Relaxed structures: Ia-3 Y2O3(110) on P-3m1 CaMg2Sb2(10-11)

1 cell of Y2O3(110) on 2 of CaMg2Sb2(10-11), with [1-11] along [2-1-1-3]; the film is strained by +5.0% and −4.4% in the plane and −0.4% along its normal. The learned potential PET-MAD placed the film on the substrate, for up to three pairs of terminations. DFT then relaxed up to 6 Å on each side of the interface, with the rest of the substrate held and the rest of the film rigid, and the same atoms of each slab alone.

The interface (14 Ca, 28 Mg, 60 O, 28 Sb and 40 Y atoms), relaxed in r2SCAN+rVV10:
170
Lattice="2.3259 8.547 0 -9.3036 0 0 0 0 56" pbc="T T F"
Mg -4.653 2.035 7.119
Mg -0.001 2.035 7.119
Sb -6.979 3.494 7.484
Sb -2.327 3.494 7.484
Ca -4.653 5.756 7.96
Ca -0.001 5.756 7.96
Sb -6.979 7.971 8.054
Sb -2.327 7.971 8.054
Mg -6.979 0.816 8.926
Mg -2.327 0.816 8.926
Mg -6.976 3.855 10.323
Mg -2.324 3.855 10.323
Sb -4.652 5.334 11.098
Sb 0 5.334 11.098
Ca -6.977 7.624 11.362
Ca -2.325 7.624 11.362
Sb -6.978 1.319 11.711
Sb -2.326 1.319 11.711
Mg -4.652 2.77 12.458
Mg 0 2.77 12.458
Mg -4.652 5.781 13.894
Mg 0 5.781 13.894
Sb -6.978 7.232 14.641
Sb -2.326 7.232 14.641
Ca -6.978 0.952 14.952
Ca -2.326 0.952 14.952
Sb -4.652 3.218 15.264
Sb 0 3.218 15.264
Mg -6.978 4.669 16.011
Mg -2.326 4.669 16.011
Mg -6.978 7.68 17.447
Mg -2.326 7.68 17.447
Sb -6.978 0.584 18.194
Sb -2.326 0.584 18.194
Ca -4.652 2.85 18.506
Ca 0 2.85 18.506
Sb -6.978 5.117 18.817
Sb -2.326 5.117 18.817
Mg -4.652 6.568 19.564
Mg 0 6.568 19.564
Mg -6.978 1.032 21
Mg -2.326 1.032 21
Sb -4.652 2.482 21.747
Sb 0 2.482 21.747
Ca -6.978 4.749 22.058
Ca -2.326 4.749 22.058
Sb -4.652 7.016 22.37
Sb 0 7.016 22.37
Mg -6.978 8.467 23.117
Mg -2.326 8.467 23.117
Mg -4.652 2.93 24.553
Mg 0 2.93 24.553
Sb -6.959 4.352 25.272
Sb -2.349 4.404 25.308
Ca -4.661 6.707 25.567
Ca 0.013 6.651 25.587
Sb -4.62 0.339 25.923
Sb -0.039 0.422 25.947
Mg -6.92 1.738 26.694
Mg -2.409 1.867 26.724
Mg -6.876 4.811 28.009
Mg -2.414 4.929 28.059
Sb 0.08 6.069 28.753
Sb -4.797 6.631 28.809
Ca -0.479 0.078 29.125
Sb -6.714 2.165 29.522
Sb -2.443 2.418 29.649
Ca -2.187 7.784 30.099
Mg 0.305 3.531 30.19
Mg -4.697 4.294 30.15
O 1.596 8.437 31.483
O -1.388 6.457 31.756
Y 0.899 6.351 31.905
Y -5.529 8.201 31.852
O -4.102 4.081 31.984
Y -4.903 2.02 32.142
O 0.391 4.16 32.085
O -3.319 8.468 32.06
Y -1.909 4.379 32.279
O -6.206 6.286 32.481
O -8.399 0.84 33.644
O -6.079 3.042 33.646
Y -2.037 7.515 33.618
Y -1.386 0.721 33.677
O -3.69 1.165 33.77
Y -5.014 5.03 33.819
O -1.323 2.912 33.916
O 0.206 7.155 33.929
Y -8.303 3.064 34.003
O -2.771 5.478 34.034
O -6.025 6.312 35.403
O -3.261 8.221 35.431
Y -5.124 1.913 35.469
O 0.276 4.487 35.59
Y -2.025 4.162 35.701
Y -5.515 8.486 35.712
O -4.317 3.917 35.763
O -0.79 0.213 35.902
Y 1.094 6.497 35.933
O -7.317 2.113 36.018
Y -5.05 5.372 37.299
O -4.133 1.289 37.364
O -1.263 2.913 37.378
O -2.695 5.485 37.45
Y -2.541 7.68 37.539
Y -8.358 3.367 37.558
O -0.291 7.226 37.64
O -4.87 7.561 37.709
Y -1.925 0.859 37.801
O -7.263 5.309 37.752
O -7.197 2.155 39.085
Y -2.2 4.098 39.165
O -4.576 4.251 39.182
O 1.78 8.42 39.305
Y -4.92 2.064 39.415
Y 0.895 6.338 39.414
O 0.008 4.257 39.524
O -2.939 8.425 39.647
Y -7.639 0.031 39.663
O -2.644 1.972 39.744
Y -7.915 3.269 41.026
O -2.644 5.115 41.119
O -0.249 7.367 41.075
O -7.22 5.447 41.188
Y -1.481 0.763 41.269
Y -4.972 4.994 41.29
O -4.819 7.191 41.377
O -8.578 1.218 41.451
O -5.706 2.838 41.465
Y -2.462 7.304 41.529
O -2.537 2.03 42.807
O 0.242 3.942 42.873
Y 0.713 6.192 42.873
O -5.538 0.2 43.08
Y -2.01 4.201 43.141
Y -5.502 8.476 43.141
O 1.513 8.202 43.202
Y -4.733 2.21 43.408
O -4.262 4.461 43.412
O -1.485 6.373 43.474
Y -1.579 1.115 44.745
O -7.578 5.555 44.79
O -4.741 7.174 44.82
O -8.49 1.219 44.876
Y -8.352 3.402 44.962
Y -2.533 7.643 45.012
O -6.107 2.95 45.098
O -3.792 1.042 45.198
O -1.384 3.3 45.204
Y -5.408 5.109 45.215
O -1.34 6.398 46.552
Y -5.636 8.387 46.596
O 1.299 8.505 46.551
O -4.029 4.135 46.781
Y 0.935 6.34 46.874
Y -4.919 2.009 46.997
O -3.445 8.476 46.996
O 0.613 4.141 47.068
O -6.087 6.262 47.236
Y -1.809 4.259 47.272
O -8.422 0.93 48.449
O -3.538 1.067 48.353
Y -1.897 7.478 48.398
Y -4.899 5.041 48.549
Y -1.421 0.718 48.576
O -6.048 3.228 48.647
O -1.111 2.909 48.843
Y -8.238 2.969 48.801
O 0.254 7.154 48.825
O -2.892 5.618 48.904

The strained slab of Ia-3 Y2O3(110) alone (60 O and 40 Y atoms), relaxed in r2SCAN+rVV10:
100
Lattice="2.3259 8.547 0 -9.3036 0 0 0 0 30.24" pbc="T T F"
O -1.303 6.393 6.522
O -0.966 0.005 6.61
O -3.862 3.879 6.687
Y -5.767 8.346 6.745
O -5.92 0.12 6.803
Y -4.914 2.065 6.923
Y 0.827 6.389 6.929
O 0.502 4.232 7.101
Y -1.793 4.373 7.098
O -6.151 6.348 7.182
Y -2.164 7.545 8.209
O -6.066 3.068 8.396
O -3.765 1.168 8.494
Y -4.963 5.028 8.512
O -8.459 0.86 8.552
Y -1.484 0.744 8.652
O -1.339 2.923 8.792
O -2.764 5.497 8.768
Y -8.312 3.086 8.877
O 0.075 7.159 8.859
O -6.019 6.291 10.152
O -3.255 8.216 10.208
Y -5.121 1.915 10.262
O -4.312 3.936 10.525
Y -2.028 4.219 10.512
O 0.267 4.491 10.455
Y -5.495 8.47 10.532
O -0.771 0.189 10.789
O -7.277 2.116 10.849
Y 1.088 6.491 10.777
Y -5.059 5.368 12.11
O -4.143 1.286 12.175
O -1.272 2.91 12.188
O -2.704 5.481 12.261
Y -2.55 7.677 12.35
Y -8.367 3.364 12.368
O -0.3 7.223 12.45
O -4.879 7.558 12.519
Y -1.934 0.856 12.612
O -7.272 5.306 12.562
O -7.206 2.152 13.896
Y -2.209 4.094 13.976
O -4.585 4.247 13.992
O 1.771 8.417 14.116
Y -4.929 2.061 14.225
Y 0.887 6.335 14.224
O -0.001 4.253 14.335
Y -7.648 0.028 14.473
O -2.949 8.421 14.457
O -2.653 1.969 14.554
Y -7.925 3.266 15.836
O -2.653 5.112 15.929
O -0.258 7.364 15.886
O -7.229 5.444 15.998
Y -1.49 0.76 16.08
Y -4.981 4.991 16.101
O -4.828 7.188 16.188
O -8.587 1.214 16.262
O -5.715 2.835 16.275
Y -2.471 7.301 16.339
O -2.546 2.026 17.618
O 0.233 3.938 17.683
Y 0.704 6.188 17.683
O -5.548 0.197 17.891
Y -2.019 4.197 17.951
O 1.504 8.199 18.013
Y -5.511 8.473 17.952
Y -4.742 2.207 18.219
O -4.271 4.458 18.222
O -1.494 6.37 18.285
Y -1.588 1.112 19.555
O -7.587 5.551 19.601
O -4.75 7.171 19.63
O -8.499 1.215 19.686
Y -8.361 3.399 19.772
Y -2.542 7.64 19.823
O -6.116 2.946 19.909
O -3.801 1.038 20.008
O -1.393 3.296 20.015
Y -5.417 5.106 20.026
O -1.349 6.394 21.363
Y -5.645 8.384 21.407
O 1.29 8.502 21.362
O -4.038 4.132 21.591
Y 0.926 6.337 21.685
Y -4.928 2.006 21.808
O -3.454 8.473 21.806
O 0.604 4.138 21.879
O -6.096 6.259 22.046
Y -1.817 4.256 22.082
O -3.547 1.064 23.164
Y -1.906 7.474 23.208
O -8.431 0.927 23.26
Y -1.43 0.714 23.386
Y -4.908 5.038 23.359
O -6.056 3.224 23.458
Y -8.247 2.966 23.612
O 0.245 7.151 23.636
O -1.12 2.905 23.654
O -2.901 5.615 23.715

The interface (14 Ca, 28 Mg, 60 O, 28 Sb and 40 Y atoms), relaxed in r2SCAN+rVV10:
170
Lattice="2.3259 8.547 0 -9.3036 0 0 0 0 56" pbc="T T F"
Mg -4.653 2.035 6.99
Mg -0.001 2.035 6.99
Sb -6.979 3.494 7.355
Sb -2.327 3.494 7.355
Ca -4.653 5.756 7.832
Ca -0.001 5.756 7.832
Sb -6.979 7.971 7.926
Sb -2.327 7.971 7.926
Mg -6.979 0.816 8.797
Mg -2.327 0.816 8.797
Mg -6.976 3.855 10.195
Mg -2.324 3.855 10.195
Sb -4.652 5.334 10.97
Sb 0 5.334 10.97
Ca -6.977 7.624 11.234
Ca -2.325 7.624 11.234
Sb -6.978 1.319 11.582
Sb -2.326 1.319 11.582
Mg -4.652 2.77 12.329
Mg 0 2.77 12.329
Mg -4.652 5.781 13.766
Mg 0 5.781 13.766
Sb -6.978 7.232 14.513
Sb -2.326 7.232 14.513
Ca -6.978 0.952 14.824
Ca -2.326 0.952 14.824
Sb -4.652 3.218 15.135
Sb 0 3.218 15.135
Mg -6.978 4.669 15.882
Mg -2.326 4.669 15.882
Mg -6.978 7.68 17.319
Mg -2.326 7.68 17.319
Sb -6.978 0.584 18.066
Sb -2.326 0.584 18.066
Ca -4.652 2.85 18.377
Ca 0 2.85 18.377
Sb -6.978 5.117 18.688
Sb -2.326 5.117 18.688
Mg -4.652 6.568 19.435
Mg 0 6.568 19.435
Mg -6.978 1.032 20.872
Mg -2.326 1.032 20.872
Sb -4.652 2.482 21.619
Sb 0 2.482 21.619
Ca -6.978 4.749 21.93
Ca -2.326 4.749 21.93
Sb -4.652 7.016 22.241
Sb 0 7.016 22.241
Mg -6.978 8.467 22.988
Mg -2.326 8.467 22.988
Mg -4.652 2.93 24.425
Mg 0 2.93 24.425
Sb -6.985 4.386 25.238
Sb -2.33 4.364 25.151
Ca 0.026 6.664 25.43
Ca -4.687 6.624 25.537
Sb -4.663 0.397 25.733
Sb 0.027 0.335 25.798
Mg -7.033 1.836 26.59
Mg -2.258 1.764 26.553
Mg -2.292 4.823 27.889
Mg -7.093 4.766 28.124
Sb -0.06 6.506 28.599
Ca -2.498 8.514 28.703
Sb -4.619 6.127 28.906
Sb -7.026 2.147 29.439
Sb -2.095 2.215 29.376
Ca -6.962 8.174 29.565
Mg -4.484 3.399 29.983
Mg -0.867 4.894 30.594
O -1.845 6.127 31.824
O 1.522 8.403 31.841
Y -0.256 1.998 31.95
O -4.453 3.752 31.895
O 0.301 4.182 31.983
Y -0.64 7.968 32.026
Y -6.729 3.694 32.269
Y -4.116 5.927 32.26
O -6.338 5.762 32.401
O -7.732 1.738 32.88
O -4.076 0.703 33.42
O -1.394 2.675 33.658
Y -0.905 4.957 33.686
Y -3.623 2.887 33.843
Y -6.964 7.269 33.767
O -4.692 7.453 33.792
O -0.001 6.98 33.856
Y -6.291 0.911 34.239
O -3.111 5.065 34.162
O -5.781 3.143 34.281
Y -0.754 8.367 35.503
O 0.118 4.309 35.561
O -6.319 5.95 35.563
O 1.561 8.492 35.625
Y -0.586 2.126 35.746
Y -4.114 6.347 35.753
O -2.946 1.984 35.903
O -7.663 1.674 35.951
Y -6.96 3.874 36.033
O -2.97 8.277 35.96
O -2.911 5.162 37.286
Y -7.218 7.104 37.366
O -0.29 7.258 37.383
O -5.564 2.88 37.506
Y -6.448 0.798 37.614
Y -0.634 5.071 37.616
O -5.009 7.263 37.725
O -0.979 2.885 37.848
Y -3.353 3.038 37.864
O -7.662 4.979 37.944
Y -3.629 6.276 39.227
O -7.593 1.827 39.276
O 1.642 8.122 39.319
O -2.934 8.454 39.389
Y -6.498 3.77 39.47
Y -0.686 8.001 39.491
O -2.859 1.651 39.578
Y -0.502 1.764 39.73
O -4.292 4.224 39.652
O -1.42 5.845 39.666
O -7.555 5.036 41.008
Y -6.631 0.652 41.073
O -4.776 6.948 41.074
Y -3.542 2.936 41.342
O -1.252 3.207 41.281
Y -7.027 7.207 41.341
O -5.83 2.662 41.403
Y -0.447 5.217 41.609
O 0.024 7.468 41.612
O -8.829 0.833 41.675
O -5.662 0.022 43.02
O -2.792 1.646 43.033
Y -6.579 4.105 42.955
O -4.223 4.218 43.106
Y -0.583 2.101 43.213
Y -4.07 6.413 43.195
O -1.82 5.959 43.295
O 0.512 4.043 43.407
O -6.399 6.294 43.364
Y -1.128 8.139 43.457
O -8.74 0.871 44.718
Y -3.735 2.836 44.815
O -6.107 2.975 44.821
Y -6.439 0.784 45.046
O 0.256 7.171 44.977
Y -0.635 5.091 45.061
O -1.53 3.008 45.15
O -4.465 7.15 45.331
Y -6.833 7.32 45.284
O -4.152 0.702 45.414
Y -0.193 2.039 46.683
O -4.211 3.912 46.734
O 0.551 4.181 46.791
O -1.777 6.123 46.77
Y -6.528 3.733 46.935
O -7.252 1.549 47.058
O -6.342 5.944 47.059
Y -0.675 8.046 47.056
O 1.558 8.481 47.134
Y -3.995 6.097 47.37
O -4.201 0.763 48.405
O -1.414 2.715 48.366
Y -0.933 4.925 48.459
Y -3.602 2.989 48.631
Y -7.04 7.174 48.644
Y -6.238 0.973 48.864
O 0.195 6.712 48.872
O -4.896 7.581 48.887
O -5.856 3.104 48.971
O -3.005 5.017 49.038

The strained slab of Ia-3 Y2O3(110) alone (60 O and 40 Y atoms), relaxed in r2SCAN+rVV10:
100
Lattice="2.3259 8.547 0 -9.3036 0 0 0 0 30.24" pbc="T T F"
O -1.871 6.281 6.531
O -4.257 3.751 6.632
O -0.93 0 6.731
Y -0.05 1.976 6.667
O 0.591 4.05 6.737
Y -6.471 3.715 6.91
Y -0.687 8 6.851
O -6.205 5.816 6.963
O -7.341 1.589 7.06
Y -3.968 5.896 7.052
O -4.079 0.74 8.193
Y -0.803 4.923 8.18
O -1.3 2.646 8.306
Y -6.967 7.214 8.415
O -4.697 7.457 8.53
Y -3.556 2.913 8.565
O 0 6.944 8.59
Y -6.274 0.912 8.88
O -5.78 3.164 8.939
O -3.033 5.075 8.895
O 0.107 4.312 10.222
O -6.319 5.938 10.237
Y -0.749 8.361 10.211
O 1.574 8.493 10.31
Y -0.599 2.14 10.44
O -7.663 1.681 10.546
Y -4.107 6.365 10.453
O -2.921 1.988 10.605
Y -6.986 3.889 10.697
O -2.971 8.304 10.654
O -2.923 5.169 11.964
Y -7.23 7.111 12.044
O -0.302 7.264 12.061
O -5.575 2.886 12.184
Y -6.46 0.805 12.292
Y -0.646 5.078 12.294
O -5.021 7.27 12.403
O -0.991 2.891 12.526
Y -3.365 3.044 12.542
O -7.673 4.986 12.623
Y -3.641 6.282 13.905
O -7.604 1.833 13.954
O 1.63 8.128 13.998
Y -6.51 3.776 14.148
O -2.946 8.461 14.066
Y -0.698 8.008 14.169
O -2.871 1.657 14.256
O -4.304 4.231 14.33
O -1.431 5.851 14.344
Y -0.514 1.77 14.408
O -7.566 5.043 15.686
Y -6.642 0.658 15.751
O -4.787 6.955 15.752
Y -3.554 2.942 16.02
O -1.264 3.213 15.959
Y -7.039 7.214 16.02
O -5.842 2.668 16.081
Y -0.459 5.224 16.287
O 0.012 7.474 16.291
O -8.841 0.84 16.353
Y -6.59 4.111 17.633
O -5.674 0.028 17.698
O -2.804 1.653 17.712
O -4.235 4.224 17.784
Y -0.595 2.107 17.891
Y -4.082 6.42 17.873
O -1.831 5.966 17.973
O -6.41 6.301 18.042
O 0.5 4.049 18.085
Y -1.14 8.146 18.135
O -8.752 0.878 19.396
Y -3.747 2.842 19.493
O -6.119 2.981 19.499
Y -6.451 0.79 19.724
Y -0.647 5.098 19.74
O 0.244 7.177 19.656
O -1.542 3.015 19.828
O -4.477 7.157 20.009
Y -6.844 7.327 19.962
O -4.164 0.708 20.093
Y -0.204 2.046 21.361
O -4.223 3.919 21.413
O -1.789 6.13 21.448
O 0.54 4.188 21.47
Y -6.54 3.74 21.613
O -7.263 1.555 21.736
O -6.354 5.951 21.737
Y -0.687 8.053 21.734
O 1.546 8.488 21.812
Y -4.007 6.103 22.048
O -1.426 2.721 23.045
O -4.212 0.769 23.083
Y -0.945 4.932 23.138
Y -3.613 2.995 23.309
Y -7.051 7.181 23.322
Y -6.249 0.98 23.543
O -5.868 3.11 23.649
O 0.183 6.719 23.55
O -4.908 7.588 23.565
O -3.016 5.023 23.716
